Relaxed structures from a DFT study of a free-standing 0.42 nm thick (100) film of TiN (Fm-3m); 2 atomic layers

They can include metastable forms, forms that only their symmetry keeps from distorting, and reference structures, such as a clean host or a free molecule. Many lattices were held, and may come from another functional.

A film (2 N and 2 Ti atoms), relaxed in PBEsol:
4
Lattice="2.9943 0 0 0 2.9943 0 0 0 17.1" pbc="T T F"
N 0 0 7.469
Ti 1.497 1.497 7.596
Ti 0 0 9.504
N 1.497 1.497 9.631

A film (2 N and 2 Ti atoms), relaxed in r2SCAN:
4
Lattice="2.9943 0 0 0 2.9943 0 0 0 17.1" pbc="T T F"
N 0 0 7.448
Ti 1.497 1.497 7.589
Ti 0 0 9.511
N 1.497 1.497 9.652
